Relaxed structures from a DFT study of the etch step (*CH2)(*O)2SiF + HF(g) + H2O(g) → (*O)2SiF2 + *CH3 + H2O(g) (HF breaking the Si-C back bond, with H2O as the proton's relay; CH2 in place of one of the site's O neighbours) on α-cristobalite SiO2(101) with 4.9 single silanols per nm²

They can include metastable forms and reference structures, such as a clean host or a free molecule. Learned potentials proposed many of the starting structures, and made any amorphous part.

A slab (CF2H20O63Si32), relaxed in r2SCAN+rVV10 with the first 40 atoms held:
118
Lattice="12.8567 0 0 -2.0524 12.6918 0 0 0 22.5" pbc="T T F"
H 7.08 2.814 6
H 3.353 5.987 6
H -0.375 9.16 6
H 8.755 12.333 6
H 1.73 0.184 6.474
H 10.859 3.357 6.474
H 7.132 6.53 6.474
H 3.405 9.703 6.474
O 5.86 1.102 7.332
O 2.133 4.275 7.332
O 11.262 7.448 7.332
O 7.535 10.621 7.332
Si 6.589 2.542 7.355
Si 2.862 5.715 7.355
Si -0.866 8.888 7.355
Si 8.264 12.061 7.355
Si 2.254 0.295 7.843
O 9.267 0.518 7.774
Si 11.383 3.467 7.843
O 5.539 3.691 7.774
Si 7.656 6.64 7.843
O 1.812 6.864 7.774
Si 3.929 9.813 7.843
O 10.941 10.037 7.774
O 0 2.816 7.898
O 9.129 5.989 7.898
O 5.402 9.162 7.898
O 1.675 12.335 7.898
Si 5.232 0.017 8.345
O 2.383 1.84 8.29
Si 1.505 3.19 8.345
O 11.512 5.013 8.29
Si 10.634 6.363 8.345
O 7.785 8.186 8.29
Si 6.907 9.536 8.345
O 4.058 11.358 8.29
O 7.806 2.577 8.414
O 4.078 5.75 8.414
O 0.351 8.923 8.414
O 9.481 12.096 8.414
Si 9.102 1.715 8.861
O 10.407 2.672 8.862
Si 5.378 4.889 8.853
O 6.677 5.85 8.864
Si 1.648 8.067 8.851
O 2.956 9.015 8.867
Si 10.776 11.238 8.851
O -0.774 12.189 8.864
O 5.263 0.644 9.827
O 1.567 3.865 9.808
O 10.677 7.031 9.812
O 6.907 10.155 9.835
O 5.203 4.295 10.347
O 10.538 10.673 10.344
O 8.907 1.151 10.367
O 1.438 7.512 10.359
O 0.189 2.169 11.21
O 9.153 5.44 11.21
O 1.723 11.671 11.217
Si 4.569 0.389 11.256
Si 0.928 3.605 11.259
Si 10.001 6.816 11.253
Si 6.274 9.951 11.301
O 5.516 8.518 11.354
O 3.559 1.612 11.562
O -0.113 4.794 11.598
O 9.023 8.048 11.598
O 5.251 11.154 11.624
Si 9.467 1.422 11.876
Si 5.694 4.484 11.88
Si 1.925 7.72 11.886
Si 11.075 10.868 11.858
O 10.952 0.79 12.026
O -0.333 10.18 12
O 9.638 3.025 12.115
O 7.184 3.902 12.113
O 3.392 7.082 12.106
O -1.597 12.43 12.229
Si 12.494 1.127 12.327
Si 8.725 4.338 12.32
O 5.771 6.053 12.253
O 2.034 9.269 12.321
O 5.711 0.402 12.401
O 2.088 3.642 12.388
O 11.167 6.772 12.377
Si 4.939 7.424 12.396
O 7.453 10.013 12.405
Si 1.176 10.648 12.356
Si 3.37 2.711 12.737
Si -0.375 5.907 12.741
O 4.672 3.671 12.836
Si 8.768 9.143 12.766
Si 4.967 12.232 12.806
O 0.902 6.91 12.865
O 10.035 10.143 12.865
C 8.408 0.669 13.19
H 7.965 1.483 13.777
O -0.172 1.809 13.798
O 8.943 4.97 13.807
O 1.31 11.437 13.756
H 9.092 0.143 13.866
O 5.023 7.982 13.928
O 3.008 1.955 14.13
H 9.848 4.938 14.148
F 4.612 11.402 14.111
H 3.306 1.039 14.222
H 0.719 1.746 14.17
O -0.715 5.183 14.16
O 8.41 8.405 14.168
H -0.377 4.291 14.295
H 8.79 7.537 14.338
H 5.888 8.213 14.289
H 1.385 10.901 14.579
H 2.044 7.235 14.726
H 3.461 7.854 14.905
O 2.588 7.757 15.329
H 1.95 9.029 15.634
F 1.489 9.882 15.833

A slab (CF2H20O63Si32), relaxed in r2SCAN+rVV10 with the first 40 atoms held:
118
Lattice="12.8567 0 0 -2.0524 12.6918 0 0 0 22.5" pbc="T T F"
H 7.08 2.814 6
H 3.353 5.987 6
H -0.375 9.16 6
H 8.755 12.333 6
H 1.73 0.184 6.474
H 10.859 3.357 6.474
H 7.132 6.53 6.474
H 3.405 9.703 6.474
O 5.86 1.102 7.332
O 2.133 4.275 7.332
O 11.262 7.448 7.332
O 7.535 10.621 7.332
Si 6.589 2.542 7.355
Si 2.862 5.715 7.355
Si -0.866 8.888 7.355
Si 8.264 12.061 7.355
Si 2.254 0.295 7.843
O 9.267 0.518 7.774
Si 11.383 3.467 7.843
O 5.539 3.691 7.774
Si 7.656 6.64 7.843
O 1.812 6.864 7.774
Si 3.929 9.813 7.843
O 10.941 10.037 7.774
O 0 2.816 7.898
O 9.129 5.989 7.898
O 5.402 9.162 7.898
O 1.675 12.335 7.898
Si 5.232 0.017 8.345
O 2.383 1.84 8.29
Si 1.505 3.19 8.345
O 11.512 5.013 8.29
Si 10.634 6.363 8.345
O 7.785 8.186 8.29
Si 6.907 9.536 8.345
O 4.058 11.358 8.29
O 7.806 2.577 8.414
O 4.078 5.75 8.414
O 0.351 8.923 8.414
O 9.481 12.096 8.414
Si 10.773 11.239 8.846
Si 9.104 1.716 8.859
O 10.408 2.671 8.862
Si 5.378 4.89 8.854
O 6.678 5.849 8.862
Si 1.65 8.066 8.857
O 2.953 9.021 8.864
O -0.772 12.185 8.867
O 5.252 0.625 9.839
O 1.559 3.853 9.814
O 10.681 7.036 9.808
O 6.918 10.158 9.833
O 5.207 4.291 10.345
O 10.498 10.682 10.336
O 8.913 1.149 10.366
O 1.46 7.525 10.37
O 0.202 2.128 11.21
O 9.16 5.419 11.178
Si 9.999 6.799 11.242
O 1.696 11.662 11.242
Si 4.561 0.376 11.27
Si 0.923 3.576 11.264
O 5.503 8.503 11.309
Si 6.271 9.926 11.289
O 3.562 1.6 11.594
O -0.132 4.748 11.613
O 9.01 8.023 11.588
O 5.259 11.143 11.612
Si 11.043 10.842 11.846
Si 9.476 1.419 11.873
Si 5.707 4.491 11.875
Si 1.933 7.695 11.913
O -0.368 10.135 11.936
O 10.956 0.769 12.033
O 9.652 3.018 12.116
O 7.194 3.895 12.104
O 3.408 7.09 12.127
O 5.787 6.056 12.244
Si 12.499 1.101 12.334
Si 8.735 4.333 12.306
Si 1.127 10.596 12.323
O -1.593 12.394 12.26
O 5.693 0.345 12.424
O 2.079 3.602 12.393
O 11.157 6.752 12.369
Si 4.958 7.434 12.411
O 2.012 9.254 12.359
O 7.44 9.981 12.407
Si -0.385 5.885 12.74
Si 3.387 2.718 12.763
O 4.69 3.673 12.834
O 0.887 6.877 12.839
Si 8.753 9.107 12.763
Si 4.987 12.219 12.79
O 10.017 10.115 12.862
C 8.403 0.676 13.182
H 7.937 1.492 13.749
O -0.17 1.78 13.806
O 8.962 4.985 13.783
O 1.172 11.285 13.811
H 9.081 0.168 13.876
O 5.122 8.031 13.905
H 0.848 12.194 13.864
H 9.872 4.956 14.115
F 4.679 11.369 14.109
H 0.723 1.759 14.176
O 3.041 1.976 14.16
O -0.764 5.174 14.157
H 6.017 8.175 14.234
O 8.416 8.36 14.165
H -0.377 4.311 14.336
H 8.752 7.467 14.296
H 3.762 1.718 14.78
H 2.15 11.132 15.341
F 4.931 1.112 15.723
H 3.588 11.056 15.842
H 4.875 0.128 15.912
O 2.721 11.401 16.087

A slab (CF2H20O63Si32), relaxed in r2SCAN+rVV10 with the first 40 atoms held:
118
Lattice="12.8567 0 0 -2.0524 12.6918 0 0 0 22.5" pbc="T T F"
H 7.08 2.814 6
H 3.353 5.987 6
H -0.375 9.16 6
H 8.755 12.333 6
H 1.73 0.184 6.474
H 10.859 3.357 6.474
H 7.132 6.53 6.474
H 3.405 9.703 6.474
O 5.86 1.102 7.332
O 2.133 4.275 7.332
O 11.262 7.448 7.332
O 7.535 10.621 7.332
Si 6.589 2.542 7.355
Si 2.862 5.715 7.355
Si -0.866 8.888 7.355
Si 8.264 12.061 7.355
Si 2.254 0.295 7.843
O 9.267 0.518 7.774
Si 11.383 3.467 7.843
O 5.539 3.691 7.774
Si 7.656 6.64 7.843
O 1.812 6.864 7.774
Si 3.929 9.813 7.843
O 10.941 10.037 7.774
O 0 2.816 7.898
O 9.129 5.989 7.898
O 5.402 9.162 7.898
O 1.675 12.335 7.898
Si 5.232 0.017 8.345
O 2.383 1.84 8.29
Si 1.505 3.19 8.345
O 11.512 5.013 8.29
Si 10.634 6.363 8.345
O 7.785 8.186 8.29
Si 6.907 9.536 8.345
O 4.058 11.358 8.29
O 7.806 2.577 8.414
O 4.078 5.75 8.414
O 0.351 8.923 8.414
O 9.481 12.096 8.414
Si 10.775 11.238 8.848
Si 9.104 1.716 8.86
O 10.408 2.672 8.862
Si 5.379 4.891 8.853
O 6.678 5.85 8.862
Si 1.65 8.064 8.852
O 2.951 9.022 8.865
O -0.772 12.186 8.866
O 5.22 0.622 9.846
O 1.558 3.875 9.801
O 10.682 7.039 9.806
O 6.922 10.164 9.831
O 5.214 4.298 10.349
O 1.459 7.481 10.347
O 10.523 10.673 10.339
O 8.919 1.149 10.368
O 0.241 2.141 11.211
O 9.161 5.434 11.187
Si 10.001 6.813 11.243
Si 4.568 0.409 11.303
Si 0.926 3.606 11.252
O 5.486 8.53 11.304
Si 6.271 9.942 11.285
O 1.699 11.702 11.343
O -0.154 4.757 11.596
O 9.014 8.039 11.585
O 5.268 11.168 11.605
O 3.587 1.64 11.658
Si 9.5 1.427 11.868
Si 5.724 4.518 11.873
Si 1.944 7.667 11.882
Si 11.064 10.846 11.852
O 10.984 0.792 12.016
O -0.352 10.131 11.971
O 9.661 3.027 12.106
O 7.202 3.905 12.108
O 3.419 7.059 12.102
O 5.824 6.089 12.223
O -1.577 12.401 12.24
Si 12.529 1.111 12.328
Si 8.744 4.34 12.309
O 2.038 9.231 12.282
O 5.734 0.391 12.426
O 2.094 3.686 12.364
O 11.159 6.77 12.372
Si 4.958 7.443 12.394
O 7.438 9.99 12.405
Si 1.149 10.572 12.366
Si -0.387 5.892 12.731
Si 3.382 2.8 12.781
O 4.698 3.737 12.85
O 0.896 6.87 12.827
Si 8.757 9.125 12.76
Si 5.012 12.241 12.788
O 10.02 10.132 12.861
C 8.447 0.672 13.186
H 8.005 1.482 13.779
O -0.139 1.787 13.8
O 8.976 4.978 13.791
H 9.132 0.139 13.854
O 5.104 8.038 13.895
O 1.208 11.1 13.904
H 9.889 4.955 14.113
O -0.763 5.179 14.148
F 4.689 11.384 14.1
H 1.427 12.018 14.109
H 0.76 1.771 14.16
O 2.964 2.167 14.211
H 6 8.174 14.224
O 8.416 8.378 14.163
H -0.365 4.321 14.332
H 8.775 7.496 14.306
H 3.592 1.651 14.741
F 4.551 0.388 15.443
H 2.216 10.432 15.455
H 3.712 10.547 15.724
H 2.691 12.152 15.802
O 2.854 10.781 16.101

A slab (CF2H20O63Si32), relaxed in r2SCAN+rVV10 with the first 40 atoms held:
118
Lattice="12.8567 0 0 -2.0524 12.6918 0 0 0 22.5" pbc="T T F"
H 7.08 2.814 6
H 3.353 5.987 6
H -0.375 9.16 6
H 8.755 12.333 6
H 1.73 0.184 6.474
H 10.859 3.357 6.474
H 7.132 6.53 6.474
H 3.405 9.703 6.474
O 5.86 1.102 7.332
O 2.133 4.275 7.332
O 11.262 7.448 7.332
O 7.535 10.621 7.332
Si 6.589 2.542 7.355
Si 2.862 5.715 7.355
Si -0.866 8.888 7.355
Si 8.264 12.061 7.355
Si 2.254 0.295 7.843
O 9.267 0.518 7.774
Si 11.383 3.467 7.843
O 5.539 3.691 7.774
Si 7.656 6.64 7.843
O 1.812 6.864 7.774
Si 3.929 9.813 7.843
O 10.941 10.037 7.774
O 0 2.816 7.898
O 9.129 5.989 7.898
O 5.402 9.162 7.898
O 1.675 12.335 7.898
Si 5.232 0.017 8.345
O 2.383 1.84 8.29
Si 1.505 3.19 8.345
O 11.512 5.013 8.29
Si 10.634 6.363 8.345
O 7.785 8.186 8.29
Si 6.907 9.536 8.345
O 4.058 11.358 8.29
O 7.806 2.577 8.414
O 4.078 5.75 8.414
O 0.351 8.923 8.414
O 9.481 12.096 8.414
Si 1.65 8.068 8.845
Si 10.779 11.237 8.85
Si 9.102 1.714 8.863
O 10.406 2.671 8.863
Si 5.375 4.892 8.853
O 6.68 5.845 8.864
O 2.955 9.02 8.865
O -0.775 12.193 8.863
O 5.253 0.65 9.828
O 1.537 3.864 9.811
O 10.676 6.993 9.828
O 6.934 10.16 9.833
O 1.444 7.505 10.343
O 10.58 10.653 10.341
O 8.903 1.137 10.365
O 5.165 4.328 10.354
Si 4.551 0.377 11.248
O 0.158 2.199 11.248
O 1.705 11.66 11.19
Si 0.903 3.634 11.273
O 9.137 5.459 11.306
Si 10.024 6.812 11.286
O 5.549 8.465 11.287
Si 6.295 9.903 11.286
O 3.547 1.591 11.591
O -0.116 4.827 11.636
O 9.072 8.076 11.592
O 5.24 11.083 11.616
Si 9.447 1.386 11.885
Si 5.689 4.474 11.879
Si 1.978 7.703 11.854
Si 11.097 10.874 11.859
O 10.939 0.763 12.029
O 7.167 3.846 12.028
O 3.441 7.052 12.025
O 9.604 2.986 12.145
O -0.311 10.19 12.068
O -1.575 12.445 12.184
Si 12.478 1.115 12.325
Si 8.69 4.297 12.337
O 5.799 6.026 12.329
O 2.12 9.268 12.255
Si 1.219 10.611 12.332
O 5.688 0.339 12.4
O 2.091 3.659 12.373
O 11.179 6.763 12.413
Si 4.975 7.41 12.381
O 7.447 9.967 12.419
Si 3.356 2.723 12.737
O 4.677 3.65 12.838
Si -0.33 5.955 12.787
O 0.942 6.956 12.839
Si 8.8 9.146 12.775
Si 4.959 12.178 12.776
O 10.041 10.176 12.862
C 8.382 0.609 13.183
H 7.926 1.419 13.765
O -0.205 1.725 13.828
O 1.381 11.319 13.793
H 9.058 0.114 13.89
O 8.897 4.777 13.88
O 5.181 8.015 13.879
O 2.955 2.009 14.146
H 8.83 5.71 14.112
H 4.794 8.872 14.08
F 4.523 11.301 14.057
H 0.7 1.794 14.164
O -0.575 5.291 14.239
O 8.603 8.338 14.169
H 2.215 11.17 14.249
H 3.296 1.123 14.31
H 7.761 8.452 14.619
H 11.305 2.642 14.803
H 0.171 5.141 14.822
H 10.061 3.559 14.954
O 10.545 2.834 15.375
H 9.893 1.504 15.801
F 9.546 0.63 16.023

A slab (CF2H18O62Si32), relaxed in r2SCAN+rVV10 with the first 40 atoms held:
115
Lattice="12.8567 0 0 -2.0524 12.6918 0 0 0 22.5" pbc="T T F"
H 7.08 2.814 6
H 3.353 5.987 6
H -0.375 9.16 6
H 8.755 12.333 6
H 1.73 0.184 6.474
H 10.859 3.357 6.474
H 7.132 6.53 6.474
H 3.405 9.703 6.474
O 5.86 1.102 7.332
O 2.133 4.275 7.332
O 11.262 7.448 7.332
O 7.535 10.621 7.332
Si 6.589 2.542 7.355
Si 2.862 5.715 7.355
Si -0.866 8.888 7.355
Si 8.264 12.061 7.355
Si 2.254 0.295 7.843
O 9.267 0.518 7.774
Si 11.383 3.467 7.843
O 5.539 3.691 7.774
Si 7.656 6.64 7.843
O 1.812 6.864 7.774
Si 3.929 9.813 7.843
O 10.941 10.037 7.774
O 0 2.816 7.898
O 9.129 5.989 7.898
O 5.402 9.162 7.898
O 1.675 12.335 7.898
Si 5.232 0.017 8.345
O 2.383 1.84 8.29
Si 1.505 3.19 8.345
O 11.512 5.013 8.29
Si 10.634 6.363 8.345
O 7.785 8.186 8.29
Si 6.907 9.536 8.345
O 4.058 11.358 8.29
O 7.806 2.577 8.414
O 4.078 5.75 8.414
O 0.351 8.923 8.414
O 9.481 12.096 8.414
O 10.411 2.66 8.845
Si 10.769 11.241 8.849
Si 9.103 1.713 8.865
Si 5.375 4.89 8.855
O 6.677 5.845 8.859
Si 1.648 8.059 8.855
O 2.951 9.019 8.869
O -0.769 12.179 8.865
O 1.626 3.924 9.773
O 10.723 7.06 9.794
O 6.873 10.155 9.841
O 5.252 0.548 9.882
O 5.195 4.29 10.35
O 1.456 7.451 10.343
O 10.448 10.736 10.348
O 8.94 1.175 10.389
O 0.418 2.134 11.149
Si 1.045 3.616 11.232
O 8.973 5.71 11.176
Si 10.028 6.926 11.231
O 5.651 8.273 11.222
O 1.633 11.563 11.228
Si 4.546 0.24 11.298
Si 6.255 9.772 11.276
O -0.084 4.703 11.6
O 9.204 8.256 11.575
O 3.592 1.484 11.659
O 9.836 3.316 11.664
O 5.063 10.794 11.689
Si 9.623 1.698 11.786
O 11.068 0.972 11.936
Si 5.755 4.403 11.868
Si 1.917 7.629 11.886
O -0.486 10.098 11.93
Si 10.989 10.922 11.856
O 7.275 3.873 11.986
O 3.423 7.099 12.098
Si 8.781 4.44 12.155
O -1.543 12.456 12.235
Si 12.614 1.191 12.285
O 2.242 3.681 12.321
O 1.882 9.181 12.303
Si 1.01 10.529 12.323
O 5.75 5.929 12.371
O 11.171 6.7 12.354
Si 4.989 7.345 12.391
O 7.383 9.953 12.412
O 5.649 0.069 12.507
Si 3.436 2.673 12.746
Si -0.378 5.823 12.726
O 4.821 3.493 12.832
O 0.91 6.79 12.84
Si 8.771 9.227 12.788
O 9.928 10.344 12.932
Si 4.435 11.47 12.991
H 7.639 1.461 13.281
C 8.723 1.428 13.354
O -0.06 1.918 13.738
O 9.042 4.872 13.703
H 9.037 0.506 13.829
O 5.171 8.07 13.827
F 3.494 10.494 13.796
O 0.97 11.272 13.778
H 9.022 2.243 14.019
H 9.967 4.888 13.99
H 0.837 1.882 14.107
O -0.779 5.086 14.124
F 5.494 11.785 14.099
O 2.964 2.019 14.166
H -0.447 4.186 14.243
H 6.064 8.123 14.187
O 8.456 8.413 14.157
H 3.228 1.105 14.317
H 8.99 7.649 14.388
H 1.587 10.92 14.423

A slab (CF2H18O62Si32), relaxed in r2SCAN+rVV10 with the first 40 atoms held:
115
Lattice="12.8567 0 0 -2.0524 12.6918 0 0 0 22.5" pbc="T T F"
H 7.08 2.814 6
H 3.353 5.987 6
H -0.375 9.16 6
H 8.755 12.333 6
H 1.73 0.184 6.474
H 10.859 3.357 6.474
H 7.132 6.53 6.474
H 3.405 9.703 6.474
O 5.86 1.102 7.332
O 2.133 4.275 7.332
O 11.262 7.448 7.332
O 7.535 10.621 7.332
Si 6.589 2.542 7.355
Si 2.862 5.715 7.355
Si -0.866 8.888 7.355
Si 8.264 12.061 7.355
Si 2.254 0.295 7.843
O 9.267 0.518 7.774
Si 11.383 3.467 7.843
O 5.539 3.691 7.774
Si 7.656 6.64 7.843
O 1.812 6.864 7.774
Si 3.929 9.813 7.843
O 10.941 10.037 7.774
O 0 2.816 7.898
O 9.129 5.989 7.898
O 5.402 9.162 7.898
O 1.675 12.335 7.898
Si 5.232 0.017 8.345
O 2.383 1.84 8.29
Si 1.505 3.19 8.345
O 11.512 5.013 8.29
Si 10.634 6.363 8.345
O 7.785 8.186 8.29
Si 6.907 9.536 8.345
O 4.058 11.358 8.29
O 7.806 2.577 8.414
O 4.078 5.75 8.414
O 0.351 8.923 8.414
O 9.481 12.096 8.414
O 10.411 2.663 8.847
Si 10.771 11.241 8.847
Si 9.104 1.714 8.859
Si 5.374 4.89 8.85
O 6.674 5.849 8.861
Si 1.645 8.056 8.85
O 2.948 9.02 8.87
O -0.769 12.18 8.864
O 1.635 3.939 9.765
O 10.708 7.047 9.802
O 5.244 0.545 9.885
O 6.898 10.137 9.856
O 5.19 4.28 10.336
O 1.432 7.42 10.321
O 10.47 10.723 10.344
O 8.945 1.157 10.371
O 0.472 2.124 11.124
Si 1.053 3.623 11.222
O 8.994 5.677 11.211
O 1.602 11.599 11.237
Si 4.52 0.275 11.301
Si 10.037 6.903 11.255
O 5.464 8.502 11.345
Si 6.308 9.881 11.332
O -0.099 4.681 11.591
O 9.225 8.237 11.613
O 3.615 1.556 11.657
O 9.819 3.273 11.698
Si 9.658 1.65 11.759
Si 5.763 4.458 11.842
Si 11.021 10.912 11.847
O 5.36 11.134 11.764
O 11.121 0.952 11.853
Si 1.9 7.593 11.858
O -0.467 10.067 11.946
O 7.257 3.87 11.983
O 3.398 7.038 12.065
Si 12.655 1.174 12.243
Si 8.772 4.407 12.184
O 5.805 6.022 12.232
O 1.889 9.154 12.246
O -1.49 12.447 12.207
O 2.231 3.718 12.327
Si 1.035 10.512 12.303
O 11.184 6.669 12.365
Si 4.943 7.371 12.394
O 5.581 0.085 12.539
O 7.435 9.882 12.475
Si 3.45 2.744 12.749
Si -0.375 5.791 12.737
O 4.806 3.611 12.841
O 0.906 6.774 12.836
Si 8.849 9.204 12.852
O 9.973 10.359 12.938
Si 4.474 11.573 13.017
C 8.81 1.247 13.318
H 7.74 1.447 13.322
F 3.709 10.286 13.539
H 9.012 0.223 13.613
O -0.052 1.896 13.704
O 8.971 4.789 13.746
O 1.112 11.264 13.751
O 5.202 7.845 13.926
H 0.838 1.868 14.087
H 9.257 1.887 14.085
O -0.73 5.048 14.139
H 9.867 4.975 14.054
O 2.995 2.092 14.175
H -0.461 4.123 14.213
H 4.708 8.609 14.234
O 8.785 8.46 14.279
H 3.394 1.249 14.41
F 5.204 11.957 14.352
H 8.014 7.922 14.477
H 0.957 10.73 14.534

A slab (CF2H18O62Si32), relaxed in r2SCAN+rVV10 with the first 40 atoms held:
115
Lattice="12.8567 0 0 -2.0524 12.6918 0 0 0 22.5" pbc="T T F"
H 7.08 2.814 6
H 3.353 5.987 6
H -0.375 9.16 6
H 8.755 12.333 6
H 1.73 0.184 6.474
H 10.859 3.357 6.474
H 7.132 6.53 6.474
H 3.405 9.703 6.474
O 5.86 1.102 7.332
O 2.133 4.275 7.332
O 11.262 7.448 7.332
O 7.535 10.621 7.332
Si 6.589 2.542 7.355
Si 2.862 5.715 7.355
Si -0.866 8.888 7.355
Si 8.264 12.061 7.355
Si 2.254 0.295 7.843
O 9.267 0.518 7.774
Si 11.383 3.467 7.843
O 5.539 3.691 7.774
Si 7.656 6.64 7.843
O 1.812 6.864 7.774
Si 3.929 9.813 7.843
O 10.941 10.037 7.774
O 0 2.816 7.898
O 9.129 5.989 7.898
O 5.402 9.162 7.898
O 1.675 12.335 7.898
Si 5.232 0.017 8.345
O 2.383 1.84 8.29
Si 1.505 3.19 8.345
O 11.512 5.013 8.29
Si 10.634 6.363 8.345
O 7.785 8.186 8.29
Si 6.907 9.536 8.345
O 4.058 11.358 8.29
O 7.806 2.577 8.414
O 4.078 5.75 8.414
O 0.351 8.923 8.414
O 9.481 12.096 8.414
O 10.411 2.663 8.847
Si 5.374 4.89 8.85
Si 1.645 8.056 8.85
Si 10.771 11.241 8.847
Si 9.104 1.714 8.859
O 6.674 5.849 8.861
O 2.948 9.019 8.87
O -0.769 12.18 8.864
O 1.634 3.938 9.766
O 10.71 7.047 9.802
O 5.242 0.545 9.886
O 6.898 10.135 9.857
O 5.19 4.28 10.336
O 1.43 7.416 10.318
O 10.471 10.724 10.345
O 8.946 1.158 10.371
O 0.47 2.123 11.125
Si 1.05 3.622 11.222
O 8.995 5.676 11.209
O 1.6 11.601 11.239
Si 4.518 0.277 11.302
Si 10.037 6.903 11.254
O 5.452 8.511 11.348
Si 6.307 9.885 11.333
O -0.101 4.682 11.59
O 9.224 8.237 11.61
O 3.616 1.56 11.657
O 9.817 3.272 11.706
Si 9.656 1.65 11.761
Si 5.762 4.464 11.842
Si 11.019 10.913 11.849
O 5.371 11.146 11.765
O 11.119 0.952 11.858
Si 1.897 7.592 11.856
O 7.255 3.875 11.986
O -0.47 10.067 11.952
O 3.394 7.035 12.062
Si 12.654 1.175 12.246
Si 8.77 4.409 12.187
O 5.804 6.029 12.227
O 1.886 9.154 12.238
O -1.492 12.447 12.21
O 2.227 3.718 12.328
Si 1.034 10.512 12.303
O 11.182 6.67 12.365
Si 4.937 7.375 12.394
O 5.578 0.085 12.539
O 7.432 9.874 12.479
Si 3.449 2.748 12.749
Si -0.377 5.79 12.736
O 4.803 3.619 12.841
O 0.903 6.774 12.835
Si 8.848 9.2 12.851
O 9.968 10.36 12.936
Si 4.475 11.575 13.016
C 8.8 1.239 13.312
H 7.73 1.438 13.308
F 3.715 10.279 13.522
H 9.001 0.212 13.6
O -0.052 1.898 13.706
O 8.97 4.797 13.747
O 1.117 11.258 13.754
O 5.192 7.844 13.928
H 0.839 1.872 14.087
H 9.239 1.872 14.089
O -0.732 5.047 14.138
H 9.867 4.979 14.055
O 2.997 2.098 14.176
H -0.463 4.123 14.212
H 4.704 8.614 14.232
O 8.793 8.454 14.278
H 3.405 1.261 14.419
F 5.19 11.958 14.359
H 8.03 7.902 14.473
H 0.903 10.733 14.528

A slab (CF2H18O62Si32), relaxed in r2SCAN+rVV10 with the first 40 atoms held:
115
Lattice="12.8567 0 0 -2.0524 12.6918 0 0 0 22.5" pbc="T T F"
H 7.08 2.814 6
H 3.353 5.987 6
H -0.375 9.16 6
H 8.755 12.333 6
H 1.73 0.184 6.474
H 10.859 3.357 6.474
H 7.132 6.53 6.474
H 3.405 9.703 6.474
O 5.86 1.102 7.332
O 2.133 4.275 7.332
O 11.262 7.448 7.332
O 7.535 10.621 7.332
Si 6.589 2.542 7.355
Si 2.862 5.715 7.355
Si -0.866 8.888 7.355
Si 8.264 12.061 7.355
Si 2.254 0.295 7.843
O 9.267 0.518 7.774
Si 11.383 3.467 7.843
O 5.539 3.691 7.774
Si 7.656 6.64 7.843
O 1.812 6.864 7.774
Si 3.929 9.813 7.843
O 10.941 10.037 7.774
O 0 2.816 7.898
O 9.129 5.989 7.898
O 5.402 9.162 7.898
O 1.675 12.335 7.898
Si 5.232 0.017 8.345
O 2.383 1.84 8.29
Si 1.505 3.19 8.345
O 11.512 5.013 8.29
Si 10.634 6.363 8.345
O 7.785 8.186 8.29
Si 6.907 9.536 8.345
O 4.058 11.358 8.29
O 7.806 2.577 8.414
O 4.078 5.75 8.414
O 0.351 8.923 8.414
O 9.481 12.096 8.414
O 10.41 2.657 8.846
Si 10.768 11.238 8.844
Si 9.099 1.711 8.857
Si 5.378 4.891 8.854
O 6.677 5.849 8.859
Si 1.649 8.058 8.852
O 2.949 9.022 8.868
O -0.774 12.182 8.868
O 1.61 3.907 9.785
O 10.741 7.071 9.789
O 6.888 10.181 9.834
O 5.229 0.565 9.878
O 5.231 4.29 10.35
O 1.479 7.414 10.326
O 10.449 10.689 10.327
O 8.917 1.15 10.37
O 9.094 5.626 11.167
Si 10.072 6.898 11.234
O 5.661 8.357 11.241
Si 4.578 0.32 11.337
O 0.511 2.151 11.293
Si 1.109 3.644 11.284
Si 6.305 9.835 11.293
O 1.687 11.63 11.351
O 9.18 8.181 11.591
O 11.149 0.849 11.708
O 3.641 1.575 11.708
Si 9.707 1.603 11.726
O 9.905 3.222 11.671
O -0.031 4.718 11.667
O 5.168 10.899 11.746
Si 5.843 4.437 11.847
Si 1.995 7.624 11.848
O -0.4 10.04 11.81
Si 11.064 10.841 11.809
O 7.345 3.852 11.958
O 3.49 7.054 12.048
Si 8.866 4.366 12.148
Si 12.642 1.088 12.243
O 2.003 9.188 12.199
O -1.48 12.379 12.191
O 2.326 3.758 12.337
O 5.884 5.984 12.291
Si 1.062 10.486 12.328
O 11.228 6.732 12.353
Si 5.042 7.356 12.367
O 7.466 9.983 12.405
O 5.741 0.193 12.492
Si 3.532 2.77 12.805
Si -0.312 5.884 12.75
O 0.984 6.837 12.842
Si 8.818 9.198 12.788
O 4.914 3.591 12.859
O 10.037 10.253 12.915
Si 4.465 11.575 13.008
C 8.968 1.261 13.36
H 7.902 1.467 13.443
H 9.179 0.254 13.7
O 9.118 4.782 13.7
F 3.448 10.605 13.727
O -0.136 1.716 13.758
O 5.176 8.035 13.832
O 0.828 11.026 13.84
H 9.475 1.949 14.045
H 10.04 4.833 13.99
O -0.722 5.228 14.188
H 6.06 8.092 14.213
O 8.478 8.431 14.179
F 5.435 11.849 14.207
O 3.257 2.195 14.291
H 2.43 1.72 14.415
H 1.593 11.04 14.416
H 12.381 1.165 14.468
H -0.179 4.502 14.509
H 9.031 7.696 14.455
